Relaxed structures: Pm-3m TbHg(111) on P3121 Se(10-10)

2 cells of TbHg(111) on 2 of Se(10-10), with [10-1] along [0001]; the film is strained by −3.7% and −4.7% in the plane and +4.2% along its normal. The learned potential PET-MAD placed the film on the substrate, for up to three pairs of terminations. DFT then relaxed up to 6 Å on each side of the interface, with the rest of the substrate held and the rest of the film rigid, and the same atoms of each slab alone.

The interface (12 Hg, 36 Se and 12 Tb atoms), relaxed in r2SCAN+rVV10:
60
Lattice="0 5.0312 0 -8.6239 0 0 0 0 50.4" pbc="T T F"
Se -6.022 4.926 7.631
Se -1.71 4.926 7.631
Se -7.439 1.598 8.411
Se -3.127 1.598 8.411
Se -6.005 3.26 9.326
Se -1.693 3.26 9.326
Se -8.168 5.018 11.511
Se -3.856 5.018 11.511
Se -5.294 1.677 12.356
Se -0.982 1.677 12.356
Se -8.133 3.354 13.207
Se -3.821 3.354 13.207
Se -5.977 0 15.239
Se -1.665 0 15.239
Se -7.45 1.677 16.09
Se -3.138 1.677 16.09
Se -5.977 3.354 16.941
Se -1.665 3.354 16.941
Se -8.133 0 18.974
Se -3.821 0 18.974
Se -5.294 1.677 19.824
Se -0.982 1.677 19.824
Se -8.133 3.354 20.675
Se -3.821 3.354 20.675
Se -5.977 0 22.708
Se -1.665 0 22.708
Se -3.157 1.674 23.485
Se -7.44 1.657 23.607
Se -1.741 3.344 24.405
Se -6.013 3.367 24.418
Se -3.875 4.761 26.568
Se -1.833 0.937 26.854
Se -5.336 1.122 27.849
Se -0.786 4.187 28.259
Tb -2.901 0.874 29.49
Tb -6.914 4.611 29.738
Se -8.237 2.103 30.011
Se -4.226 3.445 30.106
Hg -1.276 4.282 31.881
Hg -5.58 1.5 32.027
Tb -8.513 1.675 32.77
Tb -4.096 4.085 32.837
Hg -7.044 4.099 33.884
Hg -2.732 1.635 34.075
Tb -5.646 1.633 35.123
Tb -1.247 4.118 35.112
Hg -8.496 1.618 36.19
Hg -4.184 4.134 36.19
Tb -2.747 1.618 37.301
Tb -7.059 4.134 37.301
Hg -5.626 1.619 38.402
Hg -1.314 4.135 38.402
Tb -8.509 1.614 39.52
Tb -4.197 4.13 39.52
Hg -2.77 1.613 40.691
Hg -7.082 4.129 40.691
Tb -5.646 1.614 41.77
Tb -1.334 4.13 41.77
Hg -8.539 1.613 42.711
Hg -4.227 4.128 42.711

The strained slab of Pm-3m TbHg(111) alone (12 Hg and 12 Tb atoms), relaxed in r2SCAN+rVV10:
24
Lattice="0 5.0312 0 -8.6239 0 0 0 0 25.6" pbc="T T F"
Tb -2.764 1.585 6.85
Tb -7.092 4.101 6.841
Hg -5.644 1.586 7.68
Hg -1.334 4.102 7.728
Tb -4.223 4.101 8.941
Tb -8.513 1.585 8.954
Hg -2.786 1.584 10.089
Hg -7.098 4.1 10.104
Tb -1.358 4.099 11.248
Tb -5.66 1.584 11.25
Hg -8.544 1.583 12.307
Hg -4.233 4.099 12.307
Tb -2.795 1.583 13.419
Tb -7.107 4.099 13.419
Hg -5.675 1.584 14.52
Hg -1.363 4.1 14.52
Tb -8.558 1.579 15.637
Tb -4.246 4.095 15.637
Hg -2.819 1.578 16.808
Hg -7.131 4.094 16.808
Tb -5.695 1.579 17.887
Tb -1.383 4.095 17.887
Hg -8.587 1.578 18.828
Hg -4.275 4.093 18.828
